Relaxed point defects in SrPbTi2O6 (I4mm)

Each is one defect in a periodic cell, named by the atoms that it adds and removes. Nearby atoms may have rearranged, and its site needn't be the most stable one. Unless it was free, the lattice is the bulk crystal's, which may come from another functional.

One O vacancy (O35Pb6Sr6Ti12, charge +2), loosely relaxed in r2SCAN:
59
Lattice="2.7583 -8.275 -4.0444 8.275 -2.7583 4.0444 -2.7583 -8.275 4.0444" pbc="T T T"
O 4.152 -9.677 -2.243
Ti 2.778 -11.061 -2.058
Ti 5.492 -8.26 -2.021
O 2.779 -11.097 -0.214
O 8.257 -11.047 -0.196
O 5.564 -8.314 -0.18
Pb 8.132 -8.3 0.042
Pb 2.835 -13.783 0.117
Sr 5.515 -11.011 0.052
Pb 2.731 -8.355 0.087
Pb 2.774 -2.682 0.088
Ti -0.017 -13.794 1.624
O 1.416 -6.862 1.705
O 4.102 -6.868 1.684
O 1.414 -4.175 1.674
O 4.104 -4.166 1.705
O 6.904 -15.167 1.817
O 6.905 -12.427 1.838
O 9.636 -12.442 1.837
O 1.396 -9.63 1.785
O 4.115 -9.633 1.797
O 6.906 -9.623 1.832
O 6.905 -6.915 1.825
O 4.123 -15.161 1.862
O 1.364 -15.134 1.929
O 1.357 -12.451 1.934
O 4.121 -12.441 1.862
O 9.68 -9.633 1.927
O -1.351 -12.462 1.986
Ti 2.75 -11.051 2.041
Ti 8.28 -11.019 2.027
Ti 5.476 -8.252 1.986
Ti 0.005 -8.24 1.992
Ti 5.554 -13.797 2.06
Ti 2.766 -5.511 2.12
O 0.008 -8.217 3.842
O 8.284 -16.541 3.86
O 5.565 -13.827 3.897
O 8.248 -11.055 3.856
O 2.774 -10.993 3.858
O 5.457 -8.255 3.858
O 2.718 -5.517 3.896
O 8.223 -5.488 3.857
Sr 2.838 -13.782 4.026
Sr 8.295 -13.729 3.993
Sr 8.202 -8.277 3.967
Pb 5.518 -11.067 4.14
Sr 2.726 -8.309 4.071
Pb 5.583 -5.463 4.157
O 4.153 -12.398 5.849
O 6.87 -9.656 5.831
O 6.874 -6.901 5.839
O 6.894 -12.397 5.897
O 1.356 -9.672 5.854
O 4.142 -9.661 5.883
Ti 5.504 -8.273 5.905
Ti 2.754 -11.042 6.047
Ti 5.543 -13.805 6.066
Sr 5.507 -11.093 8.029

One Ti vacancy (O36Pb6Sr6Ti11, charge -4), loosely relaxed in r2SCAN:
59
Lattice="2.7583 -8.275 -4.0444 8.275 -2.7583 4.0444 -2.7583 -8.275 4.0444" pbc="T T T"
O 4.152 -9.691 -2.084
Ti 2.778 -11.035 -2.021
Ti 5.562 -8.329 -2.018
Pb 2.773 -7.826 -0.385
O 2.715 -11.135 -0.187
O 8.344 -11.106 -0.199
O 5.546 -8.222 -0.159
Sr 5.495 -11.042 -0.029
O 2.784 -5.541 0.045
Sr 0.023 -16.484 0.058
Sr 0.005 -11.058 0.06
Pb 2.432 -13.785 0.297
Pb 8.611 -8.252 0.313
O 6.9 -15.185 1.69
O 4.173 -9.65 1.74
O 4.144 -15.172 1.804
O 6.91 -12.468 1.788
O 1.342 -9.658 1.83
O 6.904 -9.677 1.783
O 1.345 -4.138 1.791
O 1.464 -15.287 1.851
O 9.616 -12.47 1.878
O 4.161 -12.406 1.895
O 1.497 -12.348 1.928
O 9.587 -9.763 1.864
Ti 5.488 -8.27 1.942
O 1.387 -6.929 1.901
O 4.149 -6.897 1.923
O 6.911 -6.912 1.877
O 4.128 -4.104 1.872
Ti 5.475 -13.803 1.979
Ti 8.239 -11.053 2.029
Ti 2.767 -10.958 1.992
Ti 0.016 -8.27 2.033
Ti 2.719 -5.52 2.011
Ti 8.228 -5.472 2.024
O 8.291 -16.461 3.715
Pb 0.003 -11.492 3.695
O 5.582 -13.846 3.829
O 5.514 -8.374 3.81
O 8.236 -11.044 3.875
O 2.789 -10.894 3.851
O -0.022 -8.313 3.868
O 2.738 -5.453 3.89
O 8.224 -5.358 3.862
Sr 2.701 -13.803 3.966
Sr 8.304 -8.285 4.001
Sr 2.714 -8.248 4.01
Pb 5.488 -11.025 4.134
Pb 5.486 -5.488 4.125
O 4.081 -12.425 5.692
O 6.893 -6.891 5.724
O 6.926 -9.64 5.834
O 6.821 -12.334 5.854
O 4.218 -9.718 5.882
O 1.444 -9.646 5.913
Ti 5.527 -8.266 5.939
O 6.818 -15.06 5.958
Ti 2.727 -11.025 6.044

One Pb vacancy (O36Pb5Sr6Ti12, charge -2), loosely relaxed in r2SCAN:
59
Lattice="2.7583 -8.275 -4.0444 8.275 -2.7583 4.0444 -2.7583 -8.275 4.0444" pbc="T T T"
Sr 2.774 -8.273 -4.032
O 4.161 -9.674 -2.231
Ti 2.77 -11.01 -1.994
Ti 5.484 -8.271 -2.002
Ti 2.767 -5.529 -1.993
O 2.75 -11.089 -0.179
O 8.275 -11.035 -0.215
O 5.566 -8.27 -0.19
O 2.751 -5.469 -0.176
Sr 0.029 -11.016 0.008
Sr 5.504 -11.032 -0.004
Sr 0.005 -5.524 -0.007
Sr 5.497 -5.513 -0.011
Pb 2.773 -13.79 0.11
Pb 8.252 -8.286 0.136
Pb 2.775 -2.751 0.099
O 4.125 -15.168 1.787
O 6.902 -15.162 1.762
O 1.403 -15.148 1.791
O 1.388 -12.45 1.808
O 4.118 -12.443 1.798
O 6.906 -12.423 1.808
O 9.628 -12.437 1.78
O 6.922 -9.648 1.782
O 9.636 -9.629 1.794
O 6.927 -6.92 1.798
O 1.375 -4.106 1.791
O 4.113 -4.106 1.799
O 1.333 -9.698 1.876
O 4.167 -9.689 1.877
O 1.346 -6.865 1.879
O 4.168 -6.86 1.869
Ti 5.517 -13.784 1.998
Ti 2.762 -10.972 1.974
Ti 8.313 -11.026 2.045
Ti 0.059 -8.276 1.974
Ti 5.461 -8.268 1.976
Ti 2.752 -5.569 1.972
O 8.269 -16.556 3.824
O 5.513 -13.809 3.831
O 2.744 -11.048 3.828
O -0.037 -8.279 3.823
O 5.529 -8.282 3.827
O 2.749 -5.495 3.829
O 8.268 -5.503 3.833
O 8.218 -11.032 3.856
Sr 2.744 -8.27 4.029
Pb 5.54 -11.006 4.134
Pb 5.514 -5.513 4.153
O 6.899 -15.179 5.845
O 4.127 -12.419 5.828
O 6.858 -12.396 5.829
O 1.364 -9.66 5.829
O 4.145 -9.669 5.828
O 6.866 -9.67 5.83
O 6.882 -6.882 5.847
Ti 5.524 -13.786 6.046
Ti 2.751 -11.033 6.042
Ti 5.529 -8.278 6.039

One interstitial O atom (O37Pb6Sr6Ti12, charge -2), loosely relaxed in r2SCAN:
61
Lattice="2.7583 -8.275 -4.0444 8.275 -2.7583 4.0444 -2.7583 -8.275 4.0444" pbc="T T T"
O 3.993 -9.542 -2.191
Ti 2.654 -10.93 -2.002
O 8.346 -11.218 -0.159
O 5.291 -8.077 -0.216
O 2.755 -5.571 -0.179
Sr 5.347 -11.108 -0.125
O 2.707 -11.017 -0.131
Pb 2.661 -13.797 0.032
O 0.092 -8.442 0.003
Sr 5.477 -5.525 0.035
Pb 2.73 -8.195 0.074
Sr 0.17 -5.306 0.069
Pb 2.72 -2.646 0.117
O 6.857 -9.611 0.883
O 1.397 -15.043 1.748
O 4.196 -15.25 1.85
O 3.931 -12.549 1.888
O 9.468 -12.527 1.921
O 1.236 -12.292 1.879
O 6.675 -12.204 1.935
O 4.262 -9.798 1.906
O 9.583 -9.679 1.863
Ti -0.028 -8.245 1.93
O 3.968 -7.001 1.916
O 9.533 -6.951 1.91
O 6.808 -6.913 1.924
O 1.244 -6.777 1.911
O 4.17 -4.217 1.854
O 1.456 -3.998 1.865
O 3.967 -1.491 1.949
Ti 2.713 -16.498 2.008
O 6.967 -14.955 1.978
Ti -0.029 -13.721 1.976
Ti 5.478 -13.725 2.042
Ti 8.024 -10.767 1.998
O 1.513 -9.522 1.978
Ti 5.707 -8.458 2.004
Ti 2.723 -11.001 2.063
Ti 2.78 -5.54 2.051
Ti 5.477 -2.761 2.07
O 6.931 -9.548 3.085
O 8.228 -16.496 3.91
Pb 5.607 -16.434 3.926
O 5.428 -13.782 3.923
O 2.703 -11.025 3.924
O -0.033 -8.302 3.906
O 2.731 -5.473 3.923
O 8.19 -5.469 3.903
Sr 8.22 -19.235 4.048
Sr 8.25 -13.737 3.993
Sr 2.71 -8.245 3.988
O 5.248 -8.145 4.048
Pb 5.465 -11 4.128
Pb 5.521 -5.486 4.109
O 4.141 -12.393 5.906
O 6.957 -6.979 5.918
O 6.917 -12.502 5.951
O 6.732 -9.75 5.976
O 3.985 -9.57 5.996
Ti 5.496 -8.227 5.955
Ti 5.484 -13.754 6.069

One interstitial O atom (O37Pb6Sr6Ti12, charge -1, atomic moments summing to 0.9 μB), loosely relaxed in r2SCAN:
61
Lattice="2.7583 -8.275 -4.0444 8.275 -2.7583 4.0444 -2.7583 -8.275 4.0444" pbc="T T T"
O 3.998 -9.548 -2.184
Ti 2.677 -10.942 -2.006
Ti 5.474 -8.221 -2.003
O 5.315 -8.094 -0.183
O 2.747 -5.547 -0.164
O 8.338 -11.18 -0.145
Sr 5.368 -11.09 -0.094
O 2.707 -11.019 -0.138
O 0.102 -8.438 -0.054
Sr 5.478 -5.505 0.029
Pb 2.672 -13.768 0.054
Pb 2.696 -8.214 0.068
Sr 0.13 -5.336 0.068
Pb 2.73 -2.652 0.13
O 6.882 -9.572 1.031
O 1.4 -15.054 1.768
O 4.173 -15.244 1.853
O 3.947 -12.529 1.888
O 9.476 -12.505 1.914
O 1.246 -12.309 1.873
O 6.7 -12.237 1.92
O 4.233 -9.774 1.903
O 9.611 -9.691 1.878
O 3.985 -7.001 1.919
O 9.526 -6.963 1.889
O 6.793 -6.882 1.934
O 1.259 -6.794 1.889
O 4.169 -4.217 1.869
O 1.446 -4.009 1.87
O 6.944 -14.987 1.964
Ti -0.021 -13.733 2.006
Ti 5.483 -13.732 2.033
Ti 8.146 -10.891 2.03
O 1.484 -9.535 1.955
Ti 5.578 -8.334 2.024
Ti -0.03 -8.247 1.965
Ti 2.762 -5.519 2.05
Ti 8.243 -5.478 2.036
O 3.971 -1.486 1.958
Ti 2.721 -10.995 2.063
Ti 5.48 -2.751 2.08
O 6.903 -9.578 2.944
O 8.225 -16.517 3.888
O 5.43 -13.791 3.917
O 2.694 -11.023 3.922
O -0.048 -8.295 3.883
O 2.718 -5.481 3.918
O 8.211 -5.475 3.905
Sr 8.234 -19.241 4.038
Pb 5.635 -16.414 3.953
Sr 8.257 -13.753 4.008
Sr 2.7 -8.242 4.009
O 5.265 -8.125 4.007
Pb 5.432 -11.05 4.121
Pb 5.505 -5.496 4.093
O 6.914 -12.488 5.926
O 4.148 -12.378 5.906
O 6.753 -9.73 5.904
O 6.939 -6.96 5.911
O 3.998 -9.574 5.969
Ti 5.497 -8.234 5.964

One interstitial Sr atom (O36Pb6Sr7Ti12, charge +2), loosely relaxed in r2SCAN:
61
Lattice="2.7583 -8.275 -4.0444 8.275 -2.7583 4.0444 -2.7583 -8.275 4.0444" pbc="T T T"
Sr 2.821 -8.285 -2.9
O 4.28 -9.767 -1.96
Ti 2.775 -11.132 -1.909
Ti 2.762 -5.405 -1.891
O 8.541 -10.991 -0.291
O 2.766 -11.148 -0.115
O 5.67 -8.218 -0.122
O 2.767 -5.397 -0.109
Pb 2.602 -13.93 0.018
Sr 5.51 -11.026 -0.034
Pb 2.568 -2.572 0.017
Pb 2.809 -8.249 0.301
O 4.177 -15.188 1.717
O 6.969 -15.068 1.796
O 1.332 -12.379 1.768
O 6.851 -12.34 1.84
O 6.885 -9.656 1.836
O 1.428 -9.593 1.784
O 4.141 -9.632 1.837
O 4.146 -6.867 1.785
O 1.339 -4.158 1.788
Ti 5.508 -13.807 1.949
O 4.122 -12.408 1.928
Ti 0.019 -8.233 1.885
O 1.463 -6.943 1.868
O 6.953 -6.889 1.907
O 4.08 -4.052 1.921
O 1.512 -15.028 2.034
O 9.547 -12.516 2.014
Ti 2.675 -11.058 1.971
O 9.582 -9.518 1.997
Ti 5.575 -8.188 1.983
Ti 2.757 -5.457 2.045
Ti 2.901 -16.522 2.129
Ti 8.212 -11.02 2.084
Pb 5.373 -11.007 3.564
O 8.274 -16.76 3.719
O 8.281 -5.195 3.746
O 5.522 -13.886 3.802
O 2.646 -11.023 3.816
O -0.277 -8.28 3.788
O 5.533 -8.2 3.815
O 8.292 -10.992 3.872
Sr 2.761 -8.228 3.949
O 2.74 -5.458 3.867
Pb 5.726 -16.692 4.045
Sr 2.748 -13.777 3.989
Sr 8.258 -13.786 3.951
Sr 8.288 -8.241 3.973
Pb 5.695 -5.343 4.034
O 4.055 -12.452 5.613
O 4.07 -9.532 5.622
O 6.973 -12.456 5.662
O 7.009 -9.555 5.69
O 1.389 -9.614 5.833
O 6.915 -6.865 5.813
O 6.907 -15.153 5.864
Ti 5.535 -13.827 5.87
Ti 2.668 -11.031 5.884
Ti 5.494 -8.162 5.863
Sr 5.487 -10.988 6.695

One interstitial Sr atom (O36Pb6Sr7Ti12, charge +3, atomic moments summing to 0.9 μB), loosely relaxed in r2SCAN:
61
Lattice="2.7583 -8.275 -4.0444 8.275 -2.7583 4.0444 -2.7583 -8.275 4.0444" pbc="T T T"
Sr 2.824 -8.28 -2.891
O 4.287 -9.763 -1.958
Ti 2.772 -11.139 -1.908
Ti 2.766 -5.396 -1.883
O 8.533 -10.962 -0.279
O 2.778 -11.164 -0.114
O 5.716 -8.217 -0.119
O 2.78 -5.363 -0.103
Pb 2.6 -13.933 0.047
Sr 5.517 -11.027 -0.038
Pb 2.548 -2.561 0.047
Pb 2.808 -8.253 0.307
O 4.168 -15.182 1.694
O 1.336 -12.386 1.747
O 6.967 -15.066 1.767
O 6.849 -12.344 1.847
O 6.891 -9.652 1.839
O 1.427 -9.594 1.771
O 4.143 -9.633 1.843
O 4.147 -6.867 1.781
O 1.347 -4.147 1.778
Ti 5.504 -13.813 1.939
O 4.121 -12.412 1.939
Ti 0.015 -8.233 1.867
O 1.46 -6.936 1.855
O 6.959 -6.89 1.912
O 4.084 -4.048 1.931
O 1.514 -15.027 2.041
O 9.547 -12.516 2.011
Ti 2.674 -11.06 1.964
O 9.581 -9.512 2.007
Ti 5.576 -8.18 1.977
Ti 2.758 -5.457 2.04
Ti 2.908 -16.523 2.131
Ti 8.208 -11.024 2.09
Pb 5.375 -10.999 3.565
O 8.247 -16.758 3.722
O 5.516 -13.927 3.802
O 2.621 -11.034 3.815
O -0.27 -8.284 3.787
O 5.538 -8.189 3.814
O 8.292 -5.208 3.757
Sr 8.255 -13.795 3.947
O 8.287 -10.993 3.877
Sr 2.748 -8.23 3.939
O 2.729 -5.452 3.867
Sr 2.753 -13.778 3.989
Sr 8.29 -8.236 3.976
Pb 5.748 -16.713 4.088
Pb 5.696 -5.341 4.056
O 4.058 -12.453 5.616
O 4.072 -9.539 5.609
O 6.967 -12.457 5.661
O 6.997 -9.555 5.696
O 1.391 -9.613 5.819
Ti 5.486 -8.166 5.83
O 6.909 -6.864 5.818
O 6.905 -15.158 5.852
Ti 5.535 -13.825 5.854
Ti 2.667 -11.029 5.86
Sr 5.484 -10.99 6.707

One interstitial Ti atom (O36Pb6Sr6Ti13, charge +4), loosely relaxed in r2SCAN:
61
Lattice="2.7583 -8.275 -4.0444 8.275 -2.7583 4.0444 -2.7583 -8.275 4.0444" pbc="T T T"
O 4.189 -9.719 -2.262
Ti 5.411 -8.313 -2.072
Ti 2.759 -11.013 -2.022
Ti 2.849 -5.526 -1.94
O 8.238 -10.384 -0.573
O 2.759 -10.967 -0.17
O 5.568 -8.446 -0.23
Sr 5.581 -5.673 -0.069
O 2.871 -5.434 -0.132
Pb 2.805 -13.789 -0.004
Sr 5.557 -11.054 -0.018
Pb 2.763 -8.303 0.033
Sr 0.011 -5.507 0.084
Pb 8.326 -8.179 0.807
O 1.383 -12.455 1.728
O 4.115 -12.548 1.748
O 9.678 -12.35 1.74
O 1.394 -6.946 1.745
O 6.946 -12.463 1.75
O 4.136 -6.949 1.758
O 1.438 -15.161 1.925
O 1.399 -9.699 1.946
O 4.162 -9.718 1.935
O 6.89 -6.85 1.881
O 1.332 -4.176 1.897
O 4.272 -15.368 1.994
O 6.756 -15.368 1.958
Ti 5.53 -13.778 2.044
Ti 2.733 -11.099 1.951
O 6.959 -9.646 1.979
O 9.642 -9.62 2.014
Ti -0.031 -8.287 2.03
Ti 5.478 -8.296 2.032
Ti 2.718 -5.523 2.004
O 4.093 -4.122 1.997
Ti 8.291 -5.43 2.109
Ti 8.294 -11.12 2.155
Ti 5.507 -16.897 2.37
Sr 2.741 -8.244 3.565
O 8.23 -16.698 3.828
O 2.781 -11.302 3.834
O 2.747 -5.672 3.842
O 5.539 -13.665 3.884
O 8.271 -11.244 3.928
O -0.053 -8.133 3.851
O 5.516 -8.138 3.853
O 8.256 -5.57 3.929
Sr 8.208 -19.27 4.015
Pb -0.069 -11.043 3.983
Pb 5.505 -11.029 3.98
Sr 8.25 -13.875 4.063
Pb 5.522 -5.622 4.053
O 1.449 -9.574 5.471
O 4.082 -9.582 5.534
Ti 2.72 -11.245 5.805
O 6.865 -9.683 5.766
O 6.938 -15.139 6.002
O 4.162 -12.37 6.037
O 6.888 -12.41 6.02
Ti 5.623 -8.285 6.05
O 6.806 -6.825 5.954

One interstitial Ti atom (O36Pb6Sr6Ti13, charge +5, atomic moments summing to 0.9 μB), loosely relaxed in r2SCAN:
61
Lattice="2.7583 -8.275 -4.0444 8.275 -2.7583 4.0444 -2.7583 -8.275 4.0444" pbc="T T T"
O 4.196 -9.723 -2.264
Ti 5.413 -8.315 -2.074
Ti 2.759 -11.019 -2.015
O 1.367 -6.878 -1.985
Ti 2.876 -5.519 -1.92
O 8.28 -10.313 -0.536
O 2.768 -10.966 -0.168
O 5.596 -8.441 -0.227
O 2.901 -5.415 -0.122
Pb 2.845 -13.789 -0.009
Sr 5.551 -11.047 -0.019
Pb 2.749 -8.307 0.035
Sr 0.009 -5.508 0.113
Pb 8.356 -8.29 0.87
O 1.378 -12.455 1.711
O 6.95 -12.47 1.741
O 9.682 -12.36 1.744
O 1.4 -6.946 1.737
O 4.11 -12.539 1.762
O 4.155 -6.932 1.776
O 6.923 -6.896 1.824
O 6.748 -15.349 1.873
O 1.429 -15.164 1.901
O 1.402 -9.7 1.94
O 4.163 -9.714 1.939
O 1.327 -4.176 1.888
O 4.271 -15.351 1.991
Ti 5.529 -13.769 2.032
Ti 2.73 -11.098 1.951
O 6.96 -9.674 1.971
Ti -0.023 -8.294 2.034
Ti 5.463 -8.294 2.016
Ti 2.723 -5.502 2.001
O 4.089 -4.075 2.031
Ti 8.294 -11.16 2.175
Ti 5.528 -16.84 2.351
Sr 2.733 -8.234 3.556
O 8.047 -16.689 3.8
O 2.761 -11.3 3.843
O 5.555 -8.144 3.844
O 2.711 -5.65 3.835
O 5.556 -13.689 3.876
O 8.257 -11.258 3.946
O -0.032 -8.144 3.854
O 8.235 -5.588 3.916
Sr 8.22 -19.266 4.015
Sr 2.845 -13.949 3.976
Pb -0.07 -11.028 3.992
Pb 5.501 -11.032 3.983
Sr 8.237 -13.899 4.061
Pb 5.524 -5.614 4.059
O 1.463 -9.55 5.498
O 4.063 -9.563 5.491
Ti 2.724 -11.212 5.8
O 6.843 -9.693 5.808
O 6.926 -15.168 5.991
O 4.148 -12.373 6.032
O 6.892 -12.425 6.033
Ti 5.617 -8.286 6.011
O 6.799 -6.835 5.981
Ti 5.537 -13.707 6.141

One interstitial Pb atom (O36Pb7Sr6Ti12, charge +4), loosely relaxed in r2SCAN:
61
Lattice="2.7583 -8.275 -4.0444 8.275 -2.7583 4.0444 -2.7583 -8.275 4.0444" pbc="T T T"
Sr 2.79 -8.26 -3.807
O 4.159 -9.658 -2.179
Ti 2.743 -11.048 -1.979
Ti 5.504 -8.229 -1.987
Ti 2.77 -5.493 -1.958
Sr 5.46 -11.009 -0.363
O 2.704 -11.007 -0.154
O 5.492 -8.223 -0.161
O 8.279 -10.996 -0.124
O 2.766 -5.472 -0.132
Pb 2.772 -13.774 0.087
Pb 8.264 -8.316 0.068
Pb 2.827 -8.25 0.062
Sr -0.026 -5.557 0.052
Pb 2.695 -2.783 0.094
O 4.138 -12.382 1.742
O 6.887 -12.389 1.754
O 9.637 -12.416 1.848
O 4.119 -9.613 1.78
O 6.89 -9.618 1.772
O 1.396 -6.893 1.822
O 4.125 -6.872 1.825
O 6.922 -6.877 1.834
O 1.38 -15.134 1.855
O 4.111 -15.116 1.924
O 6.911 -15.148 1.866
O 1.398 -12.414 1.899
O 1.377 -9.621 1.856
O 9.638 -9.602 1.896
O 1.393 -4.114 1.906
O 4.124 -4.102 1.918
Ti 5.509 -13.914 2.039
Ti 2.606 -11.028 2.026
Ti 8.406 -11.018 2.043
Ti 5.506 -8.1 2.027
O -1.353 -6.858 2.03
O -1.366 -9.623 2.077
Ti 8.303 -5.633 2.134
Ti 2.739 -5.517 2.056
Ti 5.414 -2.736 2.106
Ti 0.143 -8.231 2.154
Pb 5.509 -11 2.665
O 5.546 -13.691 3.866
O 2.81 -11.018 3.863
O 8.182 -11.034 3.866
O 5.524 -8.281 3.852
O 2.744 -5.59 3.879
O 8.257 -5.605 3.946
O 8.254 -16.441 3.956
O 0.138 -8.223 3.956
Sr 2.782 -13.724 4.054
Sr 8.225 -13.716 4.084
Sr 2.829 -8.317 4.095
Pb 5.504 -5.465 4.115
Pb 5.553 -11.021 5.187
O 6.915 -15.135 5.944
O 6.88 -6.871 5.936
O 4.143 -12.409 6.021
O 1.396 -9.625 5.965
O 4.157 -9.62 6.026
Ti 5.539 -8.135 6.203

One interstitial Pb atom (O36Pb7Sr6Ti12, charge +2), loosely relaxed in r2SCAN:
61
Lattice="2.7583 -8.275 -4.0444 8.275 -2.7583 4.0444 -2.7583 -8.275 4.0444" pbc="T T T"
O 4.214 -9.715 -2.212
Ti 2.809 -11.025 -2.132
Ti 2.782 -5.654 -1.936
O 2.639 -11.052 -0.249
O 8.28 -10.952 -0.235
O 5.504 -8.245 -0.195
Sr 5.52 -11.017 -0.095
O 2.76 -5.637 -0.139
Pb 2.602 -13.66 0.017
Pb 2.634 -8.409 0.031
Pb 2.808 -2.754 0.307
Sr 0.065 -11.064 1.184
O 6.81 -15.233 1.6
O 6.828 -12.32 1.593
O 9.743 -12.339 1.643
O 4.188 -9.686 1.73
O 1.329 -15.243 1.802
O 4.161 -12.387 1.757
O 9.668 -9.655 1.769
O 6.964 -9.564 1.766
O 1.332 -6.867 1.776
O 1.412 -4.104 1.761
O 4.123 -4.129 1.836
O 4.056 -15.106 1.852
Ti 5.392 -13.81 1.878
Ti 8.265 -10.921 1.858
O 4.115 -6.904 1.9
O 6.832 -6.846 1.851
Ti 2.755 -16.522 2.03
O 1.54 -12.578 2.043
O 1.535 -9.507 2.019
Ti 5.511 -8.313 1.962
O 9.531 -7.034 1.964
Ti 2.685 -5.561 1.975
Ti 2.917 -11.023 2.104
Ti 0.005 -8.166 2.112
Ti 8.205 -5.517 2.067
Pb 8.23 -13.762 2.577
Pb 5.406 -5.518 3.537
O 8.271 -11.097 3.743
O 8.284 -16.45 3.763
O 5.563 -13.774 3.772
O 5.516 -8.378 3.797
O 2.647 -5.524 3.809
O 2.895 -11.027 3.9
O -0.014 -8.178 3.9
O 8.285 -5.505 3.857
Sr 2.753 -13.806 3.994
Pb 5.699 -11.165 4.048
Sr 2.749 -8.281 3.98
Sr 8.262 -8.276 3.95
Pb 5.648 -16.422 4.057
O 6.954 -6.952 5.672
O 6.904 -9.65 5.827
O 1.382 -9.641 5.802
O 4.081 -12.45 5.913
O 4.195 -9.695 5.883
Ti 5.527 -8.362 5.917
O 6.789 -12.289 5.997
Ti 2.796 -10.967 6.032
Sr 5.524 -11.027 8.019

One interstitial Pb atom (O36Pb7Sr6Ti12, charge +3, atomic moments summing to 0.9 μB), loosely relaxed in r2SCAN:
61
Lattice="2.7583 -8.275 -4.0444 8.275 -2.7583 4.0444 -2.7583 -8.275 4.0444" pbc="T T T"
Sr 2.804 -8.257 -3.805
O 4.163 -9.662 -2.179
Ti 2.728 -11.055 -1.989
Ti 2.766 -5.486 -1.954
Sr 5.451 -11.006 -0.347
O 2.683 -11.013 -0.161
O 5.492 -8.21 -0.166
O 8.269 -10.997 -0.117
O 2.753 -5.47 -0.13
Pb 2.776 -13.765 0.092
Pb 2.812 -8.26 0.077
Pb 8.262 -8.306 0.059
Sr -0.038 -5.569 0.056
Pb 2.7 -2.769 0.085
O 4.094 -12.422 1.717
O 6.928 -12.436 1.72
O 4.072 -9.56 1.725
O 6.958 -9.557 1.737
O 1.395 -15.121 1.848
O 9.654 -12.405 1.829
O 1.412 -6.913 1.814
O 6.918 -6.873 1.825
O 4.147 -6.842 1.813
O 4.134 -15.138 1.928
O 6.913 -15.147 1.871
O 1.373 -12.389 1.92
O 1.375 -9.623 1.853
O 9.667 -9.625 1.882
O 1.378 -4.127 1.926
O 4.099 -4.083 1.917
Ti 5.516 -13.895 2.031
Ti 2.622 -11.024 2.019
Ti 8.396 -11.018 2.026
Ti 5.509 -8.102 2.006
Ti 2.741 -5.522 2.047
O 6.851 -4.182 2.038
Ti 2.761 -16.498 2.06
O -1.327 -9.668 2.129
O -1.32 -6.833 2.064
Ti 8.293 -5.624 2.148
Ti 5.428 -2.74 2.118
Ti 0.132 -8.235 2.166
Pb 5.522 -10.974 2.634
O 5.519 -8.302 3.833
O 5.547 -13.679 3.864
O 2.822 -11.005 3.862
O 8.175 -11.035 3.852
O 2.743 -5.603 3.871
O 8.274 -16.422 3.968
O 0.154 -8.229 3.966
O 8.274 -5.637 3.958
Sr 2.789 -13.711 4.058
Sr 8.219 -13.711 4.089
Sr 2.84 -8.313 4.106
Pb 5.491 -5.461 4.106
Pb 5.539 -11.047 5.209
O 6.884 -15.167 5.933
O 6.863 -6.861 5.923
O 1.378 -9.643 5.966
O 4.13 -9.587 6.08
Ti 5.532 -8.151 6.214

O in place of one Sr atom (O37Pb6Sr5Ti12, charge +2), loosely relaxed in r2SCAN:
60
Lattice="2.7583 -8.275 -4.0444 8.275 -2.7583 4.0444 -2.7583 -8.275 4.0444" pbc="T T T"
O 4.272 -9.768 -2.174
Ti 2.859 -10.991 -1.952
Ti 2.823 -5.6 -1.994
O 9.219 -10.666 -0.495
O 5.418 -8.183 -0.221
O 2.868 -5.586 -0.18
O 8.201 -11.559 -0.123
O 2.931 -11.102 -0.13
Sr 0.006 -11.054 0.012
Sr 5.555 -10.977 -0.019
Sr 0.068 -5.531 0.028
Pb 2.73 -2.745 0.015
Pb 2.79 -13.817 0.067
Pb 2.749 -8.23 0.116
Pb 8.433 -8.175 0.428
O 6.986 -15.089 1.472
O 7.046 -9.597 1.488
O 6.98 -6.934 1.619
O 4.165 -15.18 1.706
O 1.372 -12.424 1.744
O 1.413 -9.654 1.718
O 1.333 -4.161 1.705
O 4.078 -4.067 1.725
O 1.448 -15.121 1.765
O 1.429 -6.939 1.846
Ti 5.495 -13.801 1.93
O 6.918 -12.426 1.878
O 4.214 -9.646 1.917
O 4.178 -6.867 1.929
Ti 2.756 -16.545 1.995
O 4.128 -12.463 2.015
O 9.617 -12.487 2.042
Ti 2.729 -11.026 1.989
O 9.592 -9.578 1.982
Ti 5.504 -8.21 1.951
O 9.592 -6.928 1.972
Ti 2.788 -5.435 2.012
O 4.266 -17.913 2.089
Ti 8.347 -11.073 2.108
Ti -0.02 -8.274 2.077
O 7.799 -16.447 3.794
O 5.682 -14.182 3.764
O 2.586 -10.964 3.847
O 5.805 -8.109 3.775
O 2.684 -5.349 3.837
O 8.193 -10.958 3.89
O 0.155 -8.423 3.873
Sr 2.758 -8.206 3.905
O 7.925 -5.567 3.869
Sr 2.766 -13.811 3.967
Pb 5.529 -11.047 4.093
Pb 5.731 -5.621 4.454
O 4.193 -9.574 5.424
O 4.143 -12.454 5.559
O 6.894 -12.457 5.83
Ti 2.767 -10.986 5.882
O 6.911 -9.623 5.957
Ti 5.494 -8.394 6.014
O 6.83 -6.849 6.011
Ti 5.479 -13.686 6.08
